Relaxed structures: amorphous SiO2/HfO2 with an oxide layer of 75% Sc and 25% W

Each slab has the added oxide between SiO2 below and HfO2 above. Learned potentials melted, quenched and relaxed it. DFT then relaxed only its middle, for up to 12 steps.

A slab (Hf24O111Sc6Si24W2), relaxed in r2SCAN:
167
Lattice="10.5 0 0 0 10.5 0 0 0 29" pbc="T T F"
O 3.287 2.171 5.148
O 3.533 9.895 5.093
O 1.272 0.677 5.181
O 3.229 7.18 5.442
O 9.991 2.781 5.535
Si 2.821 0.724 5.696
O 2.45 4.68 5.659
O 5.011 3.895 5.836
O 9.232 0.253 5.885
Si 0.002 1.269 5.942
O 7.404 2.807 5.992
Si 3.462 3.5 6.055
Si 3.416 8.642 6.123
Si 2.376 6.126 6.353
Si 8.826 3.444 6.463
O 0.836 6.633 6.515
O 8.62 5.064 6.562
Si 6.089 3.212 6.84
O 1.993 8.897 6.919
O 7.237 9.408 7.01
O 4.726 8.61 7.056
Si 8.752 9.887 7.184
O 3.221 0.674 7.302
O 6.768 6.92 7.256
Si 0.744 7.982 7.445
O 9.786 8.64 7.356
O 0.48 1.343 7.502
O 5.498 1.942 7.662
O 3.233 3.182 7.654
Si 7.53 5.58 7.678
Si 6.188 8.374 7.674
O 6.457 4.384 7.891
O 3.021 6.167 7.868
O 9.069 2.975 8.005
Si 3.953 1.817 8.203
O 8.807 0.345 8.503
Si 9.789 1.639 8.562
O 1.237 7.635 8.987
O 8.219 5.756 9.136
Si 2.429 6.553 9.341
O 6.098 8.611 9.261
O 3.782 1.597 9.755
O 10.146 1.968 10.088
O 1.671 5.412 10.201
O 3.738 6.917 10.251
Si 7.561 5.182 10.502
O 5.947 5.405 10.488
O 8.082 3.649 10.778
Si 6.178 9.153 10.786
O 5.191 10.383 11.107
Si 3.987 0.963 11.245
Si 9.497 2.952 11.192
Si 4.956 6.465 11.247
O 7.659 9.591 11.173
O 2.641 0.106 11.586
O 0.06 4.037 11.64
Si 1.04 5.309 11.693
O 8.053 6.106 11.706
O 5.724 7.852 11.709
O 0.106 6.613 12.057
O 0.232 9.63 12.158
O 4.246 2.156 12.281
O 9.306 1.977 12.483
Si 1.791 9.578 12.489
Sc 8.857 9.786 12.623
O 4.553 5.774 12.66
O 2.154 5.078 12.822
Si 9.156 6.579 12.772
O 2.477 8.169 12.778
O 8.488 7.929 13.41
Sc 3.941 3.713 13.518
O 9.22 5.448 13.914
O 7.858 0.638 13.965
Si 8.811 1.937 14.023
Hf 3.058 6.618 13.975
O 1.803 10.332 14.037
O 2.278 2.623 14.325
Sc 6.518 7.511 14.464
O 8.084 3.247 14.581
O 4.583 7.698 14.811
O 10.149 1.62 14.943
O 5.236 3.07 14.913
W 1.447 1.276 15.004
Si 8.254 4.833 15.043
O 6.773 5.554 15.028
O 1.192 6.671 15.002
O 4.704 0.047 15.136
Sc 6.152 1.31 15.092
O 3.634 5.075 15.164
O 9.93 8.622 15.972
O 6.89 8.52 16.071
Sc 5.257 4.562 16.293
Sc 4.421 9.145 16.3
O 8.918 5.097 16.448
O 2.262 8.717 16.437
W 0.863 7.617 16.462
O 1.993 0.987 16.641
O 7.323 1.286 16.624
Hf 8.326 8.58 17.524
O 6.684 3.95 17.723
O 1.674 6.429 17.744
O 4.606 6.115 17.803
O 4.229 3.331 17.935
O 9.891 7.149 17.889
O 4.284 0.015 17.961
O 9.605 10.287 17.999
O 1.732 3.341 18.098
Hf 8.267 1.339 18.304
Hf 3.051 1.655 18.347
O 9.296 3.144 18.269
Hf 8.275 5.064 18.366
O 7.322 6.98 18.403
Hf 2.892 4.99 18.458
O 7.168 9.816 18.656
O 1.527 8.603 19.433
O 1.518 1.292 19.533
Hf 5.681 3.396 19.516
Hf 5.623 6.637 19.498
O 6.733 1.68 19.566
Hf 0.315 3.225 19.592
Hf 0.495 6.904 19.64
Hf 5.511 10.364 19.567
Hf 0.269 10.12 19.666
O 4.821 8.474 19.942
O 4.243 1.619 20.029
O 6.848 4.992 19.964
O 1.585 5.1 19.95
O 9.591 5.084 19.959
O 9.56 1.463 20.124
O 4.261 5.007 20.053
O 9.539 8.476 20.13
O 0.225 3.267 21.728
O 5.473 3.272 21.712
O 0.225 6.769 21.729
O 5.474 6.774 21.708
O 0.224 10.265 21.726
O 5.472 10.275 21.711
O 2.948 3.272 21.91
O 8.199 3.275 21.917
O 2.945 6.772 21.905
O 8.201 6.777 21.917
O 2.945 10.269 21.907
O 8.197 10.278 21.918
Hf 4.065 1.522 22.193
Hf 9.316 1.525 22.212
Hf 4.064 5.024 22.192
Hf 9.316 5.025 22.213
Hf 4.064 8.522 22.19
Hf 9.315 8.528 22.211
Hf 1.485 3.269 23.307
Hf 6.726 3.276 23.3
Hf 1.484 6.77 23.307
Hf 6.726 6.777 23.297
Hf 1.483 10.268 23.305
Hf 6.724 10.277 23.3
O 0.193 1.519 23.681
O 2.635 1.518 23.724
O 5.434 1.528 23.668
O 7.876 1.528 23.735
O 0.188 5.017 23.686
O 2.631 5.023 23.725
O 5.433 5.029 23.666
O 7.873 5.027 23.73
O 0.188 8.525 23.684
O 2.632 8.517 23.725
O 5.433 8.526 23.664
O 7.873 8.528 23.73

A slab (Hf24O111Sc6Si24W2), relaxed in r2SCAN:
167
Lattice="10.5 0 0 0 10.5 0 0 0 29" pbc="T T F"
O 6.418 1.572 5.211
O 6.151 4.342 5.237
O 4.098 6.416 5.212
O 1.29 6.825 5.257
O 8.534 3.008 5.384
O 9.166 7.465 5.357
O 7.341 9.453 5.518
O 0.769 2.7 5.783
Si 6.956 3.012 5.781
O 10.021 4.987 5.846
Si 5.498 5.743 5.845
O 6.619 6.899 5.788
O 4.811 10.078 5.776
Si 6.309 0.128 5.971
Si 10.364 6.546 5.987
Si 2.75 7.057 5.951
Si 7.791 7.989 6.071
O 2.642 0.963 6.241
Si 9.867 3.431 6.192
O 2.774 8.665 6.182
Si 3.431 10.082 6.605
Si 2.055 2.389 6.739
O 3.116 3.634 6.76
O 2.64 6.227 7.345
O 6.863 2.955 7.414
O 5.06 5.32 7.351
O 6.517 0.387 7.556
O 10.346 6.828 7.598
Si 3.524 4.917 7.704
O 8.091 8.083 7.679
O 9.66 3.035 7.766
O 3.594 10.123 8.211
O 1.585 2.335 8.298
Si 6.589 1.735 8.441
Si 9.029 7.041 8.518
O 8.13 5.674 8.692
Si 0.239 2.954 9.011
O 5.136 1.945 9.158
O 3.293 4.671 9.254
O 7.705 1.609 9.606
O 0.295 4.462 9.63
Si 3.154 9.839 9.701
O 1.635 10.313 9.758
O 5.818 4.645 9.926
Si 6.946 5.823 9.862
O 9.718 7.049 9.996
O 6.345 7.296 9.988
O 3.387 8.29 10.096
O 0.014 1.875 10.223
Si 4.292 4.666 10.509
Si 0.125 5.789 10.586
Si 4.716 1.828 10.723
O 3.925 0.351 10.82
Si 0.673 0.506 10.842
O 1.571 6.413 10.836
O 10.059 9.848 11.027
Si 7.618 1.865 11.213
O 3.977 3.209 11.188
Si 2.872 7.235 11.273
O 4.056 6.039 11.4
O 7.462 5.721 11.48
O 6.055 1.769 11.601
O 8.254 3.288 11.565
O 9.934 5.277 11.968
Sc 6.419 7.592 11.967
O 8.299 0.776 12.153
O 8.013 8.6 12.196
Si 9.009 9.82 12.238
O 1.458 0.71 12.258
Si 8.458 4.699 12.311
O 2.645 8.188 12.526
Sc 3.289 10.005 12.943
O 5.219 8.985 13
O 4.208 1.45 13.432
O 9.735 9.883 13.706
O 1.7 5.06 13.829
O 8.042 4.651 13.862
O 10.257 2.807 13.996
Sc 0.75 1.007 14.202
O 6.491 7.051 14.166
O 6.945 1.956 14.54
Si 5.641 8.416 14.49
O 2.2 10.112 14.658
W 5.173 2.042 14.801
O 2.04 2.478 14.995
W 1.051 3.999 14.992
Sc 8.719 2.727 15.24
O 6.685 9.477 15.178
O 4.29 8.197 15.312
Sc 7.847 6.018 15.414
Hf 8.599 9.593 15.395
O 4.919 3.643 15.604
O 8.972 7.702 15.719
O 9.709 0.873 15.786
O 9.649 4.399 15.844
O 4.903 0.81 16.001
Hf 2.555 8.763 16.048
O 1.151 7.437 16.235
O 1.422 4.734 16.609
O 6.733 5.519 17.03
O 8.699 2.572 17.533
O 8.773 9.588 17.51
O 0.871 9.678 17.459
Hf 4.886 4.42 17.62
O 3.787 5.972 17.588
Hf 10.24 7.849 17.555
O 3.46 9.607 17.648
O 0.821 2.451 17.705
O 3.863 2.571 17.829
O 9.256 6.058 17.844
Hf 10.236 4.201 17.889
Sc 4.66 0.702 18.032
Hf 10.22 0.804 17.965
O 6.521 0.729 18.783
O 6.583 7.732 18.905
O 6.391 4.104 19.04
Hf 7.573 5.986 18.979
O 1.199 7.602 18.977
Hf 7.607 2.488 19.23
Hf 2.332 2.603 19.183
O 1.242 4.461 19.234
Hf 2.619 6.106 19.193
Hf 7.611 9.356 19.224
Hf 2.246 9.45 19.249
O 1.177 0.75 19.43
O 8.966 0.812 19.624
O 8.934 4.179 19.61
O 3.758 4.327 19.637
O 9.045 7.95 19.612
O 3.648 0.756 19.71
O 3.594 7.839 19.749
O 2.538 2.543 21.297
O 7.788 2.543 21.299
O 2.538 6.045 21.297
O 7.788 6.043 21.299
O 2.539 9.543 21.296
O 7.789 9.541 21.298
O 5.067 2.542 21.494
O 10.316 2.54 21.499
O 5.067 6.041 21.494
O 10.316 6.039 21.497
O 5.067 9.542 21.493
O 10.317 9.54 21.496
Hf 3.956 0.793 21.781
Hf 9.206 0.788 21.784
Hf 3.955 4.293 21.78
Hf 9.204 4.289 21.785
Hf 3.954 7.792 21.779
Hf 9.204 7.789 21.784
Hf 1.292 2.539 22.884
Hf 6.541 2.54 22.884
Hf 1.292 6.039 22.884
Hf 6.541 6.041 22.884
Hf 1.293 9.538 22.883
Hf 6.54 9.541 22.883
O 0.147 0.788 23.309
O 2.589 0.791 23.253
O 5.396 0.792 23.306
O 7.838 0.79 23.256
O 0.146 4.29 23.312
O 2.587 4.291 23.252
O 5.396 4.293 23.307
O 7.837 4.293 23.258
O 0.148 7.789 23.309
O 2.588 7.792 23.255
O 5.396 7.792 23.305
O 7.838 7.792 23.258

A slab (Hf24O111Sc6Si24W2), relaxed in r2SCAN:
167
Lattice="10.5 0 0 0 10.5 0 0 0 29" pbc="T T F"
O 2.559 4.74 5.189
O 4.433 6.752 5.203
O 5.259 4.156 5.259
O 10.474 4.151 5.526
Si 4.066 5.213 5.637
O 2.59 8.597 5.636
O 5.955 1.586 5.743
O 5.133 9.379 5.699
O 7.864 3.404 5.936
O 10.284 9.016 5.914
Si 4.122 8.143 6.042
Si 6.244 3.152 6.123
Si 1.242 4.993 6.141
O 0.971 6.608 6.172
O 7.634 10.082 6.2
Si 1.165 8.214 6.343
Si 6.064 0.06 6.357
Si 9.262 3.897 6.601
Si 8.955 9.348 6.839
O 3.843 5.244 7.236
O 9.126 5.378 7.243
O 8.441 7.936 7.413
O 4.256 7.725 7.64
O 5.896 3.523 7.669
O 1.379 4.453 7.692
O 9.848 2.943 7.815
O 5.434 0.229 7.857
O 1.408 8.662 7.876
O 6.817 6.023 8.017
Si 8.358 6.497 8.093
O 9.446 10.3 8.053
Si 3.867 6.323 8.43
Si 6.134 4.733 8.73
Si 0.545 3.571 8.79
O 2.594 6.695 9.295
Si 1.666 8.019 9.328
Si 5.877 0.043 9.416
O 4.862 5.493 9.431
O 7.345 9.877 9.446
Si 8.781 0.12 9.516
O 1.389 2.508 9.634
O 8.62 6.451 9.672
O 7.028 3.962 9.846
O 0.035 4.672 9.857
O 8.463 1.664 9.972
O 0.349 7.426 9.979
O 5.889 1.496 10.139
O 2.286 9.145 10.287
O 5.031 9.485 10.341
Si 10.026 6.106 10.368
Si 7.142 2.487 10.562
O 9.682 9.888 10.638
Si 1.622 2.446 11.253
O 2.219 0.967 11.51
Si 2.153 9.893 11.697
O 2.834 3.46 11.753
O 9.955 6.066 11.937
Si 4.991 8.987 11.871
O 0.323 2.679 12.131
O 7.068 2.827 12.125
O 4.937 7.4 12.146
Si 9.748 9.552 12.226
O 0.867 9.378 12.526
O 3.564 9.588 12.53
O 9.193 0.404 12.949
O 8.876 8.403 12.902
O 6.032 9.627 12.94
O 4.846 5.002 13.037
Sc 6.995 4.397 13.333
Si 9.25 6.122 13.373
W 3.438 3.732 13.541
O 7.63 6.409 13.464
Si 4.553 6.593 13.528
O 9.021 4.474 13.641
O 4.115 2.099 13.742
O 2.993 6.674 13.867
Sc 10.386 3.097 13.985
O 1.734 3.861 14.075
Sc 4.664 0.134 14.156
Sc 7.32 8.341 14.351
Si 9.168 0.589 14.538
O 10.295 6.63 14.462
O 8.388 1.985 14.734
O 5.507 7.022 14.784
O 0.241 1.038 14.88
Sc 1.549 7.116 15.173
O 2.995 10.179 15.246
O 3.858 4.235 15.281
O 6.663 4.338 15.313
O 8.669 9.823 15.385
O 0.769 8.966 15.62
O 5.559 9.663 15.574
W 1.509 0.343 16.202
O 9.95 3.707 16.158
Hf 8.002 3.224 16.285
O 7.986 7.559 16.268
O 2.09 2.019 16.493
Sc 6.44 6.124 16.538
O 2.817 7.481 16.827
Hf 9.744 8.563 16.811
Hf 4.232 9.053 16.923
O 0.241 6.716 17.019
Hf 3.561 3.485 17.061
O 4.768 1.914 17.343
O 0.103 0.077 17.425
O 4.996 4.88 17.559
O 8.049 4.93 17.555
O 8.015 1.836 17.674
Hf 10.022 4.938 17.724
O 2.519 10.136 17.677
O 1.858 4.645 17.761
O 5.347 7.581 17.817
Hf 1.888 6.93 18.581
O 5.067 9.91 18.63
O 0.483 8.45 18.792
O 10.206 3.331 19.139
Hf 4.942 1.385 19.226
O 3.561 3.2 19.274
Hf 1.3 10.166 19.411
Hf 8.367 2.066 19.526
Hf 5.186 4.681 19.508
O 6.439 3.167 19.569
O 0.41 5.745 19.561
O 3.116 8.265 19.57
Hf 1.606 3.975 19.672
Hf 5.062 8.198 19.727
O 3.123 5.674 19.938
O 3.065 0.718 20.01
O 6.811 0.775 20.019
O 10.15 0.763 19.986
O 6.231 6.337 19.975
O 1.414 4.571 21.614
O 4.915 4.571 21.614
O 8.416 4.571 21.613
O 1.415 9.819 21.616
O 4.914 9.82 21.616
O 8.417 9.82 21.616
O 1.415 1.845 21.808
O 4.915 1.846 21.81
O 8.412 1.846 21.808
O 1.414 7.097 21.806
O 4.915 7.097 21.809
O 8.414 7.096 21.808
Hf 3.164 0.731 22.099
Hf 6.664 0.731 22.099
Hf 10.163 0.731 22.098
Hf 3.164 5.982 22.096
Hf 6.664 5.982 22.097
Hf 10.164 5.981 22.096
Hf 1.415 3.317 23.197
Hf 4.915 3.317 23.197
Hf 8.414 3.318 23.197
Hf 1.415 8.567 23.198
Hf 4.915 8.567 23.199
Hf 8.416 8.567 23.199
O 3.165 2.17 23.623
O 6.664 2.169 23.626
O 10.164 2.17 23.62
O 3.163 4.611 23.571
O 6.666 4.611 23.57
O 10.163 4.611 23.571
O 3.164 7.419 23.622
O 6.665 7.419 23.624
O 10.165 7.419 23.622
O 3.164 9.861 23.574
O 6.664 9.86 23.573
O 10.165 9.861 23.573

A slab (Hf24O111Sc6Si24W2), relaxed in r2SCAN:
167
Lattice="10.5 0 0 0 10.5 0 0 0 29" pbc="T T F"
O 8.712 0.802 5.233
O 0.924 1.578 5.347
O 3.571 0.845 5.4
O 3.072 6.178 5.388
O 9.361 3.34 5.475
O 2.744 3.464 5.488
O 6.132 10.405 5.631
O 8.337 8.736 5.674
Si 9.87 1.815 5.812
O 0.664 5.128 5.796
Si 2.43 1.911 5.917
O 8.807 6.131 5.884
O 4.128 8.732 5.858
Si 2.249 4.91 6.037
Si 7.721 10.218 5.976
Si 9.651 4.77 6.218
Si 4.583 10.281 6.157
Si 3.612 7.319 6.445
Si 8.448 7.494 6.714
O 4.711 6.505 7.323
O 9.931 1.533 7.416
O 7.008 7.413 7.408
O 2.51 1.845 7.544
O 2.352 7.602 7.454
O 7.852 10.403 7.589
O 2.392 4.998 7.662
O 4.439 0.126 7.76
O 9.295 4.494 7.791
O 9.434 7.773 7.992
O 7.606 2.42 8.085
O 6.715 4.896 8.173
Si 6.062 6.389 8.183
Si 8.604 1.15 8.27
Si 7.96 3.932 8.543
Si 2.115 6.365 8.493
Si 3.667 1.329 8.562
O 4.771 2.489 8.938
O 0.655 6.345 9.166
Si 10.15 7.59 9.408
O 9.18 0.716 9.689
O 5.719 6.915 9.651
O 3.11 6.436 9.784
O 0.558 8.909 9.754
O 3.267 0.654 9.955
O 8.032 3.847 10.198
Si 4.663 3.164 10.446
Si 4.518 6.284 10.546
O 4.961 4.731 10.62
O 9.108 7.357 10.616
O 0.483 2.486 10.752
Si 9.869 1.319 10.999
O 3.107 3.129 11.035
O 5.184 9.376 10.977
O 5.957 2.415 11.127
Si 3.878 10.34 11.238
Si 1.039 9.217 11.267
Si 7.44 3.028 11.514
O 2.602 9.399 11.534
Si 1.652 3.091 11.723
O 0.23 0.117 11.75
O 8.577 1.853 11.818
O 4.553 7.057 11.972
O 7.047 7.449 12.012
Si 8.609 7.014 12.136
Si 5.658 8.28 12.142
O 0.659 7.995 12.2
O 1.113 4.464 12.409
O 9.128 5.458 12.383
O 4.192 0.817 12.466
O 1.738 2.022 12.982
O 7.148 3.611 12.979
Si 10.26 4.725 13.335
O 5.663 9.175 13.49
O 9.004 7.684 13.585
Sc 5.669 0.629 13.75
O 9.824 3.302 13.974
O 9.76 0.211 14.146
W 0.889 0.841 14.1
Sc 0.606 7.675 14.071
O 1.904 9.863 14.326
O 2.528 6.762 14.398
O 10.487 5.764 14.592
O 7.405 1.096 14.741
Sc 7.976 3.083 14.667
O 4.761 5.184 15.361
O 4.75 0.948 15.546
O 7.598 4.932 15.503
Sc 8.607 6.746 15.479
Sc 8.392 10.048 15.585
O 1.07 1.549 15.691
W 3.626 6.486 15.737
O 7.315 8.39 15.668
O 4.322 8.202 15.763
O 10.211 8.353 15.776
Sc 3.439 10.056 15.822
Hf 6.265 4.763 17.042
O 2.326 6.101 17.017
O 7.208 2.861 17.055
O 7.331 6.614 17.284
Hf 6.127 8.357 17.306
O 1.881 10.112 17.278
O 7.102 10.295 17.278
O 9.72 10.315 17.43
O 4.756 3.242 17.514
O 9.904 3.153 17.541
O 4.839 6.549 17.527
Hf 5.734 1.414 17.586
O 1.904 3.166 17.558
O 10.003 6.545 17.563
O 4.573 9.993 17.585
Hf 0.391 8.55 17.663
Hf 0.7 1.473 17.825
Hf 0.667 4.797 17.905
O 2.039 8.158 18.832
Hf 8.408 3.071 18.934
O 7.305 4.783 18.887
Hf 3.346 3.175 19.005
Hf 8.46 6.569 18.985
O 7.292 8.399 19.01
Hf 3.185 9.973 19.047
Hf 8.341 10.215 19.018
Hf 3.413 6.549 19.051
O 2.066 1.27 19.24
O 7.212 1.419 19.184
O 2.001 4.974 19.324
O 4.559 1.37 19.353
O 9.784 8.458 19.38
O 9.802 1.366 19.45
O 4.509 4.85 19.539
O 9.786 4.855 19.475
O 4.481 8.321 19.535
O 3.377 3.102 21.123
O 8.632 3.121 21.122
O 3.383 6.592 21.128
O 8.635 6.62 21.121
O 3.376 10.115 21.132
O 8.629 10.109 21.13
O 0.654 3.114 21.324
O 5.906 3.111 21.31
O 0.662 6.614 21.321
O 5.908 6.608 21.312
O 0.655 10.111 21.337
O 5.901 10.113 21.326
Hf 4.785 1.363 21.612
Hf 10.042 1.364 21.615
Hf 4.786 4.858 21.606
Hf 10.042 4.866 21.608
Hf 4.793 8.357 21.61
Hf 10.042 8.361 21.619
Hf 2.126 3.11 22.711
Hf 7.37 3.116 22.703
Hf 2.125 6.605 22.713
Hf 7.376 6.611 22.703
Hf 2.127 10.109 22.72
Hf 7.373 10.113 22.711
O 0.975 1.364 23.145
O 3.416 1.363 23.088
O 6.223 1.369 23.136
O 8.662 1.37 23.077
O 3.415 4.849 23.083
O 0.972 4.864 23.14
O 6.221 4.862 23.132
O 8.662 4.87 23.073
O 3.417 8.353 23.077
O 6.226 8.359 23.134
O 8.665 8.362 23.086
O 0.977 8.356 23.15

A slab (Hf24O111Sc6Si24W2), relaxed in r2SCAN:
167
Lattice="10.5 0 0 0 10.5 0 0 0 29" pbc="T T F"
O 4.519 5.859 5.067
O 6.736 7.377 5.206
O 4.384 8.617 5.169
O 4.951 3.143 5.402
O 8.844 5.83 5.545
O 5.227 0.574 5.604
Si 5.155 7.275 5.59
O 8.979 3.137 5.743
O 2.621 10.382 5.856
O 0.638 4.596 6.001
Si 4.517 4.554 6.058
Si 8.043 7.101 6.141
Si 4.161 9.939 6.075
O 8.569 0.456 6.25
O 9.036 8.365 6.203
O 1.422 2.11 6.311
Si 9.541 4.578 6.26
Si 5.426 1.963 6.419
Si 8.461 1.982 6.765
O 3.075 4.313 6.752
Si 1.598 0.597 6.892
Si 1.624 3.633 6.865
O 6.899 2.22 6.984
Si 9.264 9.726 7.04
O 0.322 10.137 7.084
O 5.689 4.797 7.165
O 5.017 7.252 7.217
O 7.51 6.721 7.639
O 4.37 9.854 7.715
O 4.508 1.939 7.773
O 9.303 4.631 7.894
Si 6.006 6.187 7.937
O 9.339 2.092 8.147
O 2.257 0.732 8.37
O 1.1 3.578 8.418
O 8.564 9.489 8.507
Si 3.866 0.668 8.556
Si 10.008 3.449 8.779
O 5.654 6.158 9.486
O 4.149 0.535 10.129
Si 8.31 9.814 10.051
O 7.295 0.583 10.276
O 9.958 3.353 10.381
O 4.66 8.48 10.529
Si 4.928 6.898 10.712
O 7.592 8.499 10.726
O 3.526 6.205 11.045
O 9.621 10.046 10.989
O 8.701 6.066 11.215
O 1.689 4.394 11.324
Si 4.34 9.897 11.252
Si 0.527 3.291 11.623
Si 6.814 0.949 11.801
O 1.304 1.919 11.915
O 5.981 6.673 11.945
O 6.186 2.412 12.007
Si 2.941 5.074 12.046
W 7.779 7.185 12.079
O 5.62 10.375 12.158
O 4.172 4.1 12.444
O 3.225 9.723 12.414
Si 9.369 10.117 12.619
O 8.1 0.678 12.766
O 10.114 3.69 12.933
O 8.821 8.602 13.029
Si 5.393 3.281 13.155
O 2.325 5.851 13.336
Sc 1.783 0.94 13.514
O 0.151 10.428 13.494
O 6.507 4.253 13.82
O 8.056 6.512 13.819
O 6.321 8.518 13.868
Sc 4.297 9.005 14.019
O 4.711 2.304 14.249
Si 10.316 3.415 14.523
O 1.096 2.486 14.77
Si 2.58 6.133 14.892
O 3.81 7.26 15.041
O 3.422 10.418 15.022
W 7.693 8.319 15.061
O 8.899 2.851 15.21
Hf 7.819 4.903 15.159
O 10.085 4.972 15.161
O 8.417 9.977 15.151
O 3.333 4.891 15.63
O 1.287 6.63 15.685
O 6.738 6.588 15.8
Sc 4.449 1.345 15.906
O 9.286 7.535 15.883
Sc 8.146 1.171 16.221
O 6.335 4.273 16.432
Hf 4.955 5.824 16.365
Si 10.289 6.248 16.386
O 6.56 8.953 16.396
O 6.285 1.511 16.609
O 9.051 5.312 17.255
O 0.357 7.107 17.846
O 8.533 10.429 17.816
O 4.194 2.1 17.904
O 4.619 7.189 17.889
O 4.386 4.606 18.047
O 1.121 4.704 17.987
O 4.417 9.869 18.007
O 1.038 2.161 18.132
O 8.107 2.527 18.085
Hf 6.11 3.173 18.074
O 1.006 9.773 18.093
Sc 9.915 3.546 18.345
O 7.96 7.739 18.34
Hf 6.132 8.686 18.321
Sc 2.743 8.831 18.386
Hf 9.725 8.823 18.416
Hf 2.641 3.467 18.49
O 6.508 4.93 19.279
Hf 8.104 6.126 19.529
Hf 0.985 0.765 19.595
Hf 4.474 0.754 19.568
Hf 8.115 0.967 19.558
Hf 4.516 5.994 19.605
Hf 0.967 6.051 19.555
O 6.373 10.223 19.605
O 9.728 4.93 19.811
O 2.737 7.398 19.845
O 6.147 2.199 19.937
O 2.741 4.887 19.939
O 2.76 10.178 19.878
O 9.78 2.197 20.043
O 6.096 7.399 20.032
O 9.728 10.157 19.966
O 2.792 2.185 20.067
O 9.854 7.493 20.064
O 1.008 1.042 21.698
O 4.5 1.04 21.699
O 7.995 1.04 21.7
O 1.004 6.298 21.673
O 4.497 6.294 21.677
O 7.996 6.295 21.674
O 1.004 3.569 21.883
O 4.5 3.567 21.893
O 8 3.566 21.888
O 1.006 8.825 21.871
O 4.509 8.823 21.874
O 8.004 8.824 21.872
Hf 2.751 2.451 22.185
Hf 6.249 2.452 22.186
Hf 9.753 2.454 22.18
Hf 2.756 7.706 22.153
Hf 6.255 7.705 22.155
Hf 9.755 7.709 22.151
Hf 1.003 5.047 23.262
Hf 4.5 5.047 23.269
Hf 8.001 5.046 23.264
Hf 1.007 10.284 23.275
Hf 4.507 10.284 23.278
Hf 8.005 10.284 23.277
O 2.749 6.338 23.63
O 6.249 6.339 23.632
O 9.751 6.338 23.623
O 2.753 1.079 23.659
O 6.249 1.081 23.661
O 9.754 1.08 23.65
O 2.748 3.896 23.705
O 6.252 3.899 23.704
O 9.754 3.899 23.698
O 2.758 9.135 23.689
O 6.258 9.136 23.695
O 9.756 9.136 23.689
